Relaxed structures: P63/mmc Be(10-10) on Pnma TiSi(001)

6 cells of Be(10-10) on 2 of TiSi(001), with [0001] along [010]; the film is strained by +1.5% and −4.2% in the plane and +0.7% along its normal. The learned potential PET-MAD placed the film on the substrate, for up to three pairs of terminations. DFT then relaxed up to 6 Å on each side of the interface, with the rest of the substrate held and the rest of the film rigid, and the same atoms of each slab alone.

The interface (Be72Si20Ti20), relaxed in r2SCAN+rVV10:
112
Lattice="-7.2539 0 0 -3.6269 -6.4998 0 0 0 36" pbc="T T F"
Si -8.162 -6.284 6.56
Si -4.535 -6.284 6.56
Ti -6.35 -4.592 6.658
Ti -2.723 -4.592 6.658
Si -8.163 -2.946 7.484
Si -4.536 -2.946 7.484
Ti -6.349 -1.117 7.72
Ti -2.722 -1.117 7.72
Ti -8.162 -5.337 9.008
Ti -4.535 -5.337 9.008
Si -6.348 -3.519 9.042
Si -2.721 -3.519 9.042
Si -6.348 -0.286 10.118
Si -2.721 -0.286 10.118
Ti -8.161 -2.097 10.167
Ti -4.534 -2.097 10.167
Si -8.161 -6.214 11.538
Si -4.534 -6.214 11.538
Ti -6.347 -4.393 11.455
Ti -2.72 -4.393 11.455
Si -8.161 -2.964 12.588
Si -4.534 -2.964 12.588
Ti -6.347 -1.141 12.671
Ti -2.72 -1.141 12.671
Ti -8.161 -5.334 13.95
Ti -4.535 -5.334 13.95
Si -6.348 -3.533 14.088
Si -2.721 -3.533 14.088
Ti -8.16 -2.004 15.052
Ti -4.533 -2.004 15.053
Si -6.347 -0.22 15.073
Si -2.721 -0.22 15.073
Si -8.161 -6.21 16.554
Si -4.534 -6.212 16.553
Ti -6.347 -4.428 16.658
Ti -2.723 -4.428 16.658
Si -8.161 -2.898 17.335
Si -4.534 -2.896 17.336
Ti -6.347 -1.174 17.56
Ti -2.721 -1.174 17.56
Be -8.159 -6.468 18.982
Be -4.532 -6.467 18.981
Be -8.162 -4.334 18.988
Be -4.535 -4.334 18.988
Be -8.159 -1.995 19.269
Be -4.532 -1.995 19.27
Be -6.346 -3.172 19.361
Be -2.719 -3.172 19.361
Be -9.972 -5.392 19.541
Be -6.345 -5.392 19.541
Be -6.349 -1.023 19.922
Be -2.722 -1.023 19.922
Be -8.16 -5.39 20.929
Be -4.533 -5.39 20.929
Be -8.159 -3.196 20.985
Be -4.532 -3.196 20.985
Be -4.534 -1.039 21.162
Be -0.907 -1.039 21.162
Be -6.346 -4.286 21.622
Be -2.72 -4.286 21.622
Be -9.974 -6.43 21.739
Be -6.347 -6.43 21.739
Be -6.347 -2.13 21.759
Be -2.72 -2.13 21.759
Be -8.159 -4.282 22.937
Be -4.532 -4.282 22.937
Be -8.16 -6.444 23.012
Be -4.533 -6.444 23.012
Be -8.161 -2.13 23.032
Be -4.534 -2.13 23.032
Be -9.973 -5.368 23.694
Be -6.346 -5.368 23.694
Be -6.346 -3.201 23.694
Be -2.72 -3.201 23.694
Be -6.346 -1.035 23.694
Be -2.72 -1.035 23.694
Be -8.161 -5.369 24.968
Be -4.534 -5.369 24.968
Be -8.161 -3.203 24.968
Be -4.534 -3.203 24.968
Be -4.534 -1.036 24.968
Be -0.907 -1.036 24.968
Be -9.974 -6.452 25.639
Be -6.347 -6.452 25.639
Be -6.347 -4.285 25.639
Be -2.72 -4.285 25.639
Be -6.347 -2.118 25.639
Be -2.72 -2.118 25.639
Be -8.159 -6.453 26.929
Be -4.532 -6.453 26.929
Be -8.159 -4.286 26.929
Be -4.532 -4.286 26.929
Be -8.159 -2.119 26.929
Be -4.532 -2.119 26.929
Be -9.972 -5.372 27.574
Be -6.345 -5.372 27.574
Be -6.345 -3.205 27.574
Be -2.718 -3.205 27.574
Be -6.345 -1.038 27.574
Be -2.718 -1.038 27.574
Be -8.159 -5.374 28.915
Be -4.532 -5.374 28.915
Be -8.159 -3.208 28.915
Be -4.532 -3.208 28.915
Be -4.532 -1.041 28.915
Be -0.905 -1.041 28.915
Be -9.973 -6.46 29.482
Be -6.346 -6.46 29.482
Be -6.346 -4.293 29.482
Be -2.719 -4.293 29.482
Be -6.346 -2.127 29.482
Be -2.719 -2.127 29.482

The strained slab of P63/mmc Be(10-10) alone (Be72), relaxed in r2SCAN+rVV10:
72
Lattice="-7.2539 0 0 -3.6269 -6.4998 0 0 0 24" pbc="T T F"
Be -8.161 -6.441 6.845
Be -4.534 -6.441 6.845
Be -8.161 -4.275 6.845
Be -4.534 -4.274 6.845
Be -8.161 -2.108 6.845
Be -4.534 -2.108 6.845
Be -9.974 -5.358 7.386
Be -6.347 -5.358 7.386
Be -6.348 -3.191 7.386
Be -2.72 -3.191 7.386
Be -6.348 -1.024 7.386
Be -2.721 -1.024 7.386
Be -8.161 -5.358 8.754
Be -4.534 -5.358 8.754
Be -8.161 -3.192 8.754
Be -4.534 -3.191 8.754
Be -4.534 -1.025 8.754
Be -0.907 -1.025 8.754
Be -9.975 -6.442 9.374
Be -6.348 -6.442 9.374
Be -6.348 -4.275 9.374
Be -2.721 -4.275 9.374
Be -6.348 -2.108 9.374
Be -2.721 -2.108 9.374
Be -8.162 -6.442 10.696
Be -4.535 -6.442 10.696
Be -8.161 -4.275 10.696
Be -4.535 -4.275 10.696
Be -8.161 -2.109 10.696
Be -4.535 -2.108 10.696
Be -9.975 -5.359 11.362
Be -6.348 -5.359 11.362
Be -6.348 -3.192 11.362
Be -2.721 -3.192 11.362
Be -6.348 -1.026 11.362
Be -2.721 -1.026 11.362
Be -8.162 -5.36 12.636
Be -4.535 -5.36 12.636
Be -8.162 -3.193 12.636
Be -4.535 -3.193 12.636
Be -4.535 -1.027 12.636
Be -0.908 -1.027 12.636
Be -9.976 -6.442 13.307
Be -6.349 -6.442 13.307
Be -6.349 -4.276 13.307
Be -2.722 -4.276 13.307
Be -6.349 -2.109 13.307
Be -2.722 -2.109 13.307
Be -8.161 -6.443 14.597
Be -4.534 -6.443 14.597
Be -8.161 -4.277 14.597
Be -4.534 -4.277 14.597
Be -8.161 -2.11 14.597
Be -4.534 -2.11 14.597
Be -9.974 -5.362 15.243
Be -6.347 -5.362 15.243
Be -6.347 -3.196 15.243
Be -2.72 -3.196 15.243
Be -6.347 -1.029 15.243
Be -2.72 -1.029 15.243
Be -8.161 -5.365 16.584
Be -4.534 -5.365 16.584
Be -8.161 -3.199 16.584
Be -4.534 -3.199 16.584
Be -4.534 -1.032 16.584
Be -0.907 -1.032 16.584
Be -9.975 -6.451 17.15
Be -6.348 -6.451 17.15
Be -6.348 -4.284 17.15
Be -2.721 -4.284 17.15
Be -6.348 -2.118 17.15
Be -2.721 -2.118 17.15
